Relaxed surfaces of Hf2MgN (Cmcm)

Miller indices refer to the conventional cell with roughly a = 3.2 Å, b = 18.3 Å, c = 4.5 Å. A slab's termination, or an adsorbate's site, needn't be the most stable one. Unless it was free, the lattice is the bulk crystal's, which may come from another functional.

A (150) slab (20 Hf, 10 Mg and 10 N atoms), relaxed in r2SCAN:
40
Lattice="4.5463 0 0 0 12.1966 0 0 0 25.6723" pbc="T T F"
Mg 1.137 4.428 7.414
N 3.41 0.292 7.791
Hf 3.41 2.387 7.917
Hf 1.137 0.239 8.024
N 1.137 10.25 8.004
Hf 1.137 8.131 8.332
Hf 3.41 10.387 8.254
Mg 3.41 5.876 8.435
Mg 1.137 2.563 9.962
Hf 3.41 0.463 10.209
Hf 1.137 10.381 10.362
N 3.41 10.437 10.422
N 1.137 8.134 10.481
Hf 3.41 8.195 10.526
Hf 1.137 5.935 10.633
Mg 3.41 3.786 10.865
Mg 1.137 0.43 12.442
Hf 3.41 10.508 12.587
Hf 1.137 8.228 12.697
N 3.41 8.325 12.816
N 1.137 5.995 12.856
Hf 3.41 6.091 12.975
Hf 1.137 3.811 13.085
Mg 3.41 1.692 13.231
Mg 1.137 10.533 14.808
Hf 3.41 8.384 15.039
Hf 1.137 6.124 15.146
N 3.41 6.185 15.191
N 1.137 3.882 15.25
Hf 3.41 3.938 15.311
Hf 1.137 1.659 15.463
Mg 3.41 11.756 15.711
Mg 1.137 8.443 17.237
Hf 3.41 6.188 17.341
Hf 1.137 3.932 17.418
Hf 3.41 1.884 17.649
N 3.41 4.069 17.668
Hf 1.137 11.932 17.755
N 1.137 1.831 17.881
Mg 3.41 9.891 18.259

A (010) slab (8 Hf, 4 Mg and 4 N atoms), relaxed in r2SCAN:
16
Lattice="3.2179 0 0 0 4.5463 0 0 0 31.8221" pbc="T T F"
Mg 0 1.137 7.453
Hf 1.609 3.41 8.989
N 0 3.41 10.477
Hf 0 1.137 10.611
Hf 1.609 3.41 12.05
N 1.609 1.137 12.177
Hf 0 1.137 13.683
Mg 1.609 3.41 15.155
Mg 1.609 1.137 16.667
Hf 0 3.41 18.139
N 1.609 3.41 19.645
Hf 1.609 1.137 19.772
Hf 0 3.41 21.212
N 0 1.137 21.345
Hf 1.609 1.137 22.833
Mg 0 3.41 24.369

A (001) slab (12 Hf, 6 Mg and 6 N atoms), relaxed in r2SCAN:
24
Lattice="3.2179 0 0 -1.6089 9.1674 0 0 0 26.3658" pbc="T T F"
Mg 1.609 0.628 7.245
N 0 5.337 7.397
Hf 1.609 3.828 7.641
Hf 1.609 6.806 7.648
Hf 0 2.143 9.672
Mg 0 8.42 9.736
N 1.609 3.684 9.816
Hf 0 5.289 9.794
Mg 1.609 0.753 12.035
Hf 1.609 3.842 12.041
N 0 5.417 12.045
Hf 1.609 6.925 12.053
Hf 0 2.242 14.312
N 1.609 3.751 14.321
Hf 0 5.326 14.325
Mg 0 8.414 14.331
N 0 5.483 16.55
Mg 1.609 0.748 16.629
Hf 1.609 3.879 16.571
Hf 1.609 7.024 16.694
Hf 0 2.361 18.718
Hf 0 5.34 18.725
N 1.609 3.831 18.969
Mg 0 8.539 19.121

A (041) slab (16 Hf, 8 Mg and 8 N atoms), relaxed in r2SCAN:
32
Lattice="3.2179 0 0 -1.6089 12.9119 0 0 0 27.319" pbc="T T F"
Hf 0 3.035 7.652
Hf 1.609 5.583 8.027
Mg 0 8.176 8.348
N 1.609 1.798 8.569
Mg 0 10.97 8.945
N 0 4.588 9.147
Hf 0 0.781 9.621
Hf 1.609 3.474 10.241
Hf 0 6.11 10.78
Hf 1.609 8.839 11.089
Mg 0 11.524 11.663
N 1.609 5.024 11.913
N 0 7.844 12.242
Mg 1.609 1.298 12.316
Hf 0 4.001 13.003
Hf 1.609 6.754 13.392
Hf 0 9.359 13.927
Hf 1.609 12.112 14.316
Mg 1.609 1.904 15.003
N 1.609 8.269 15.077
N 0 11.09 15.406
Mg 1.609 4.589 15.656
Hf 0 7.275 16.23
Hf 1.609 10.003 16.539
Hf 0 12.639 17.078
Hf 0 2.421 17.698
N 1.609 11.526 18.172
Mg 1.609 5.143 18.374
N 1.609 1.403 18.75
Mg 1.609 7.938 18.971
Hf 0 10.53 19.292
Hf 0 0.166 19.667

A (031) slab (24 Hf, 12 Mg and 12 N atoms), relaxed in r2SCAN:
48
Lattice="3.2179 0 0 0 22.8513 0 0 0 26.8089" pbc="T T F"
Hf 0 3.47 7.57
Hf 1.609 5.988 8.247
N 1.609 2.113 8.324
Mg 1.609 20.994 8.345
Mg 0 8.576 8.888
Hf 0 0.955 9.216
N 0 4.85 9.226
Hf 1.609 16.531 9.599
Mg 0 11.322 10.004
Hf 1.609 3.611 10.184
N 0 15.141 10.31
Hf 0 18.981 10.341
Hf 0 6.185 11.013
Mg 1.609 21.518 11.106
Hf 1.609 13.962 11.16
N 1.609 17.787 11.32
Hf 1.609 8.889 11.676
Mg 1.609 1.229 12.017
N 1.609 4.966 12.01
Hf 0 16.53 12.25
N 0 7.746 12.667
Mg 0 11.506 12.824
Hf 0 3.835 12.984
Hf 1.609 19.056 13.144
Hf 1.609 6.509 13.665
Hf 0 21.73 13.825
Mg 0 14.059 13.985
N 0 17.819 14.142
Hf 0 9.035 14.559
Mg 1.609 1.484 14.792
N 1.609 20.598 14.799
Hf 1.609 16.676 15.133
N 1.609 7.778 15.489
Hf 1.609 11.603 15.649
Mg 1.609 4.047 15.703
Hf 0 19.379 15.796
Hf 0 6.584 16.468
N 0 10.424 16.499
Hf 1.609 21.954 16.625
Mg 0 14.243 16.805
Hf 1.609 9.034 17.21
Hf 0 1.758 17.593
N 0 20.715 17.583
Mg 0 16.989 17.921
N 1.609 0.601 18.485
Mg 1.609 4.57 18.464
Hf 1.609 19.577 18.562
Hf 0 22.094 19.239

A (281) slab (36 Hf, 18 Mg and 18 N atoms), relaxed in r2SCAN:
72
Lattice="9.6453 0 0 -2.6755 10.9931 0 0 0 26.2155" pbc="T T F"
Hf 3.155 10.437 7.673
Mg 7.533 7.147 7.778
Hf 0.599 8.635 7.931
N 6.256 1.473 7.958
Mg 0.086 5.276 8.108
N 1.036 10.689 8.091
Hf 6.912 3.386 8.407
Hf 4.243 1.685 8.783
Hf 1.669 0.081 8.931
Mg 3.262 7.616 8.92
Hf 5.907 9.421 9.147
N 2.112 2.208 9.164
N 9.175 0.433 9.396
Mg 5.448 5.97 9.478
Hf 2.678 4.232 9.642
Hf 0.021 2.484 9.848
Hf 7.031 0.855 10.012
Hf 1.646 10.104 10.331
N 7.508 3.053 10.422
Mg -1.051 8.459 10.453
Mg 1.149 6.806 10.618
N 4.841 1.229 10.806
Hf 8.055 5.146 10.832
Hf 5.361 3.355 11.158
Hf 2.663 1.714 11.397
Hf 6.971 10.933 11.628
N 3.215 3.879 11.705
Mg 4.307 9.316 11.742
Mg 6.456 7.649 11.948
N 0.515 2.071 11.997
Hf 3.761 5.99 12.089
Hf 1.074 4.213 12.388
Hf 8.039 2.586 12.535
Hf 5.359 0.805 12.851
N -1.081 4.745 12.91
Mg 0.007 10.154 13.043
Mg 2.14 8.484 13.173
N 5.904 2.9 13.305
Hf -0.536 6.84 13.364
Hf 6.429 5.059 13.68
Hf 3.749 3.432 13.827
Hf 1.061 1.655 14.127
N 4.308 5.574 14.218
Mg 5.336 10.989 14.267
N 1.608 3.766 14.511
Mg -2.16 9.321 14.474
Hf 4.821 7.705 14.587
Hf 2.16 5.931 14.819
Hf -0.538 4.29 15.057
Hf 6.413 2.499 15.384
N -0.018 6.415 15.409
Mg 3.674 0.839 15.597
N 6.96 4.591 15.793
Mg 3.198 10.179 15.763
Hf 0.501 8.534 15.885
Hf 7.437 6.79 16.204
Hf 4.802 5.16 16.367
Hf 2.145 3.413 16.573
Mg 9.02 1.675 16.738
N 5.293 7.212 16.819
N 2.711 5.437 17.052
Hf 5.885 9.217 17.068
Mg 1.56 0.029 17.296
Hf 3.154 7.564 17.284
Hf 0.58 5.96 17.432
Hf 7.556 4.259 17.808
Mg 4.737 2.369 18.107
N 1.111 7.949 18.124
N -1.433 6.172 18.258
Hf 1.548 10.003 18.285
Mg 6.935 0.498 18.437
Hf -1.008 8.201 18.542

A (131) slab (20 Hf, 10 Mg and 10 N atoms), relaxed in r2SCAN:
40
Lattice="5.5699 0 0 2.7886 9.9781 0 0 0 26.4929" pbc="T T F"
Hf 2.689 8.68 7.708
Hf 2.693 0.174 8.25
Mg 3.466 3.519 8.182
N 1.919 6.81 8.199
Mg 5.598 1.682 8.441
Hf 6.482 5.064 8.683
N 4.557 8.325 8.719
Hf 3.71 6.428 9.385
Hf 6.446 7.817 9.901
Mg 1.784 2.515 10.491
N 5.597 5.776 10.512
Hf 3.665 9.278 10.602
Mg 3.695 0.643 11.1
Hf 4.663 3.874 11.11
N 2.779 7.329 11.192
Hf 1.869 5.396 11.765
Hf 4.66 6.7 12.328
N 3.722 4.721 12.892
Mg 5.542 1.456 12.966
Hf 7.454 8.2 13.006
Hf 2.764 2.815 13.487
Mg 4.676 9.559 13.527
N 6.496 6.294 13.601
Hf 5.558 4.315 14.165
Hf 2.779 5.619 14.728
N 1.868 3.686 15.301
Mg 3.734 0.394 15.393
Hf 5.555 7.142 15.383
Hf 0.983 1.737 15.891
N 4.621 5.239 15.981
Mg 2.863 8.5 16.002
Hf 3.772 3.198 16.591
Hf 6.508 4.587 17.107
N 5.66 2.691 17.774
Hf 3.736 5.951 17.81
Mg 4.619 9.333 18.052
Hf 4.736 0.863 18.243
N 2.729 4.205 18.294
Mg 6.751 7.496 18.311
Hf 1.959 2.335 18.785

A (170) slab (24 Hf, 12 Mg and 12 N atoms), relaxed in r2SCAN:
48
Lattice="4.5463 0 0 0 14.5219 0 0 0 26.0152" pbc="T T F"
Mg 3.41 9.059 7.537
Hf 1.137 11.47 7.724
N 1.137 13.604 7.744
N 3.41 1.33 7.893
Hf 3.41 13.697 8.013
Hf 1.137 1.239 8.122
Mg 1.137 5.611 8.102
Hf 3.41 3.383 8.342
Mg 3.41 6.585 9.562
Hf 1.137 8.909 9.664
N 1.137 11.102 9.829
Hf 3.41 11.159 9.877
Hf 1.137 13.344 10.09
N 3.41 13.402 10.155
Hf 3.41 1.115 10.311
Mg 1.137 3.295 10.345
Mg 3.41 4.198 11.57
Hf 1.137 6.394 11.667
N 1.137 8.589 11.854
Hf 3.41 8.666 11.926
Hf 1.137 10.834 12.029
N 3.41 10.908 12.162
Hf 3.41 13.106 12.293
Mg 1.137 0.743 12.467
Mg 3.41 1.753 13.549
Hf 1.137 3.911 13.722
N 1.137 6.11 13.853
Hf 3.41 6.184 13.986
Hf 1.137 8.352 14.09
N 3.41 8.429 14.161
Hf 3.41 10.624 14.348
Mg 1.137 12.819 14.445
Hf 1.137 1.38 15.704
Mg 3.41 13.723 15.67
N 1.137 3.615 15.86
Hf 3.41 3.673 15.925
Hf 1.137 5.859 16.138
N 3.41 5.915 16.186
Hf 3.41 8.108 16.351
Mg 1.137 10.433 16.453
Hf 1.137 13.634 17.673
Hf 3.41 1.257 17.893
Mg 3.41 11.407 17.913
Hf 1.137 3.321 18.003
N 1.137 1.166 18.122
N 3.41 3.414 18.271
Hf 3.41 5.548 18.291
Mg 1.137 7.958 18.478

A (083) slab (36 Hf, 18 Mg and 18 N atoms), relaxed in r2SCAN:
72
Lattice="3.2179 0 0 -1.6089 32.9707 0 0 0 27.8088" pbc="T T F"
Hf 0 3.724 7.536
Mg 0 31.336 7.933
N 1.609 2.322 8.204
Hf 1.609 6.189 8.376
Hf 0 26.653 8.906
Hf 0 1.113 9.023
Mg 0 8.728 9.171
N 0 4.992 9.277
Mg 1.609 21.251 9.346
N 1.609 25.237 9.568
Hf 1.609 29.108 9.718
Hf 1.609 3.691 10.154
Hf 1.609 16.64 10.314
Mg 0 11.4 10.442
Hf 0 24.018 10.378
N 0 27.894 10.656
Mg 0 31.628 10.72
N 0 15.21 10.945
Hf 0 6.202 11.15
Hf 0 19.053 11.189
Hf 1.609 26.599 11.528
Hf 1.609 13.985 11.73
Mg 1.609 1.173 11.825
Hf 1.609 8.858 11.973
N 1.609 4.92 12.067
N 1.609 17.805 12.098
Mg 1.609 21.56 12.121
Hf 0 29.095 12.553
N 0 7.655 12.894
Hf 0 3.722 12.958
Hf 0 16.493 12.956
Mg 1.609 24.072 13.189
Mg 0 11.414 13.262
N 1.609 27.802 13.455
Hf 1.609 31.702 13.473
Hf 1.609 6.357 13.816
Hf 1.609 18.967 13.992
Hf 0 26.593 14.336
N 0 30.492 14.354
Mg 0 13.91 14.547
Mg 1.609 1.252 14.619
Hf 0 8.831 14.853
N 0 17.669 14.915
Hf 0 21.602 14.851
Hf 1.609 29.2 15.256
Mg 1.609 3.764 15.688
N 1.609 7.519 15.711
N 1.609 20.404 15.742
Hf 1.609 16.465 15.836
Mg 1.609 24.151 15.984
Hf 1.609 11.339 16.079
Hf 0 31.696 16.281
Hf 0 6.271 16.62
Hf 0 19.122 16.659
N 0 10.113 16.863
Mg 1.609 26.666 17.088
N 1.609 30.4 17.153
Hf 0 1.306 17.431
Mg 0 13.923 17.367
Hf 1.609 8.684 17.495
Hf 1.609 21.633 17.655
Hf 0 29.187 18.09
N 1.609 0.087 18.24
Mg 1.609 4.073 18.463
N 0 20.332 18.532
Mg 0 16.596 18.637
Hf 0 24.211 18.785
Hf 1.609 31.641 18.903
Hf 1.609 19.135 19.433
N 1.609 23.002 19.605
Mg 1.609 26.959 19.876
Hf 0 21.6 20.273

A (021) slab (12 Hf, 6 Mg and 6 N atoms), relaxed in r2SCAN:
24
Lattice="3.2179 0 0 -1.6089 10.2328 0 0 0 25.8544" pbc="T T F"
Mg 0 7.142 7.331
Hf 0 2.317 7.643
N 1.609 0.821 8.111
Hf 1.609 4.644 8.779
Hf 1.609 9.742 8.754
N 0 3.314 9.541
Mg 0 7.023 10.116
Hf 1.609 1.907 10.232
Mg 0 9.384 11.534
Hf 0 4.242 11.583
N 1.609 2.832 12.302
Hf 1.609 6.706 12.851
Hf 0 1.507 13.004
N 0 5.381 13.553
Hf 1.609 3.971 14.272
Mg 0 9.061 14.32
Hf 0 6.306 15.623
Mg 1.609 1.19 15.739
N 1.609 4.899 16.313
Hf 0 3.569 17.075
Hf 1.609 8.704 17.101
N 0 7.392 17.744
Hf 1.609 5.896 18.212
Mg 1.609 1.071 18.524

A (101) slab (32 Hf, 16 Mg and 16 N atoms), relaxed in r2SCAN:
64
Lattice="5.5699 0 0 0 18.3347 0 0 0 24.1928" pbc="T T F"
Mg 4.313 9.936 7.622
Hf 1.714 11.514 7.584
Hf 4.542 13.069 7.58
Hf 1.757 14.433 7.58
Hf 4.499 15.988 7.584
Mg 1.528 17.566 7.622
N 1.86 3.667 7.768
N 4.645 5.501 7.768
Mg 3.866 0.693 8.527
Mg 1.081 8.474 8.527
Hf 3.725 3.907 8.656
Hf 0.94 5.26 8.656
Hf 1.022 2.194 8.807
Hf 3.806 6.973 8.807
N 0.844 12.891 8.935
N 3.629 14.611 8.935
N 0.036 3.768 10.031
N 2.821 5.399 10.031
Hf 5.478 11.399 10.178
Hf 2.741 13.032 10.179
Hf 5.526 14.47 10.179
Hf 2.693 16.103 10.178
Mg 2.626 9.954 10.3
Mg 5.411 17.548 10.3
Mg 1.92 0.742 11.326
Hf 4.637 2.235 11.326
Hf 1.852 6.933 11.326
Mg 4.705 8.425 11.326
Hf 1.875 3.861 11.393
Hf 4.66 5.307 11.393
N 4.593 12.897 11.529
N 1.808 14.605 11.529
N 3.754 3.73 12.663
N 0.969 5.438 12.663
Hf 0.902 13.028 12.8
Hf 3.687 14.474 12.8
Mg 0.858 9.909 12.866
Hf 3.711 11.402 12.867
Hf 0.926 16.1 12.867
Mg 3.643 17.593 12.866
Mg 0.152 0.787 13.893
Mg 2.937 8.381 13.893
Hf 2.87 2.231 14.015
Hf 0.036 3.865 14.014
Hf 2.821 5.303 14.014
Hf 0.085 6.936 14.015
N 2.742 12.936 14.162
N 5.527 14.566 14.162
N 1.934 3.723 15.258
N 4.719 5.444 15.258
Hf 1.756 11.361 15.386
Hf 4.541 16.141 15.386
Hf 4.623 13.074 15.536
Hf 1.838 14.428 15.536
Mg 4.482 9.86 15.666
Mg 1.697 17.642 15.666
N 0.918 12.834 16.425
N 3.702 14.668 16.425
Mg 4.034 0.769 16.571
Hf 1.063 2.346 16.609
Hf 3.806 3.902 16.612
Hf 1.021 5.266 16.612
Hf 3.848 6.821 16.609
Mg 1.249 8.398 16.571

A (111) slab (16 Hf, 8 Mg and 8 N atoms), relaxed in r2SCAN with the first 14 atoms held:
32
Lattice="5.5699 0 0 0.9295 9.2609 0 0 0 24.7628" pbc="T T F"
N 4.642 5.469 10.34
Mg 3.713 0.656 10.977
Hf 0.928 2.115 11.186
Hf 3.713 3.726 11.417
Hf 0.928 5.162 11.623
Hf 3.713 6.774 11.854
Mg 0.928 8.233 12.063
N 5.568 3.42 12.7
N 2.783 5.096 12.94
Mg 1.854 0.283 13.577
Hf 4.639 1.742 13.786
Hf 1.854 3.354 14.017
Hf 4.639 4.79 14.223
Hf 1.854 6.401 14.454
N 3.65 4.058 7.819
N 0.876 5.884 8.082
Mg 5.355 0.999 8.394
Hf 2.723 2.501 8.624
Hf 5.522 4.179 8.732
Hf 2.747 5.53 8.924
Hf 5.574 7.2 9.286
Mg 2.833 8.632 9.358
N 1.843 3.844 10.076
Mg 4.684 7.867 14.666
N 3.711 3.035 15.24
N 0.94 4.732 15.482
Hf 2.764 1.405 16.323
Mg 6.427 9.158 16.399
Hf 5.562 3.01 16.581
Hf 2.793 4.36 16.792
Hf 5.628 5.934 17.001
Mg 3.016 7.486 17.247
